Relaxed point defects in Sc2Pd21P6 (Fm-3m)

Each is one defect in a periodic cell, named by the atoms that it adds and removes. Nearby atoms may have rearranged, and its site needn't be the most stable one. Unless it was free, the lattice is the bulk crystal's, which may come from another functional.

One interstitial H atom (HP12Pd42Sc4), relaxed in r2SCAN with the lattice free:
59
Lattice="6.0111 -6.0182 -0.01 -6.0198 -6.027 0.0012 0.0113 -0.0088 -12.0402" pbc="T T T"
Pd 2.073 -9.968 -12.032
P -0.001 -8.908 -12.044
P -2.906 -6.039 -12.034
P -0.032 -3.152 -12.009
Pd 2.046 -2.081 -11.949
Pd 1.386 -4.618 -10.663
Pd -1.433 -7.444 -10.623
Pd 1.402 -7.436 -10.648
Pd -1.44 -4.614 -10.624
Pd -0.028 -9.964 -9.976
Pd 3.911 -5.99 -9.996
Pd -0.07 -2.07 -9.95
Pd -3.967 -6.022 -9.947
P -0.021 -6.031 -9.173
Sc 2.973 -3.013 -9.053
Sc 2.978 -9.031 -9.046
P 5.989 -6.01 -8.916
Pd -0.029 -8.105 -8.12
Pd -2.097 -6.037 -8.095
Pd 2.055 -6.021 -8.13
Pd -0.04 -3.953 -8.118
Pd 4.577 -7.432 -7.46
Pd 4.581 -4.602 -7.468
Pd 1.398 -10.637 -7.447
Pd 1.395 -1.414 -7.438
P -0.008 -9.171 -6.057
Pd 2.068 -8.114 -6.08
Pd 2.053 -3.951 -6.068
P -0.018 -2.869 -6.055
Pd -2.094 -8.118 -6.011
P -3.148 -6.036 -6.023
Pd -0.011 -6.038 -6.04
P 3.11 -6.024 -6.047
Pd -2.081 -3.96 -5.996
Pd 4.612 -4.63 -4.657
Pd -4.6 -7.444 -4.612
Pd 4.595 -7.437 -4.637
Pd -4.6 -4.616 -4.61
Pd 0 -8.124 -3.972
Pd 2.066 -6.084 -3.975
Pd -0.028 -3.97 -3.974
Pd -2.086 -6.045 -3.938
P -0.007 -12.026 -3.172
Sc -2.803 -8.992 -3.075
Sc 2.995 -9.025 -3.027
P -0.013 -6.056 -2.889
H 1.082 -3.263 -2.754
Pd 0.01 -9.955 -2.089
Pd -3.951 -6.027 -2.07
Pd 3.939 -6.006 -2.116
Pd -0.041 -2.056 -2.061
Pd 1.443 -4.577 -1.461
Pd -1.414 -7.416 -1.396
Pd 1.403 -7.418 -1.432
Pd -1.429 -4.612 -1.407
Pd -0.025 -12.026 -0.011
Pd -2.096 -9.941 -0.048
Pd 3.906 -8.077 -0.046
P 2.864 -5.993 -0.035
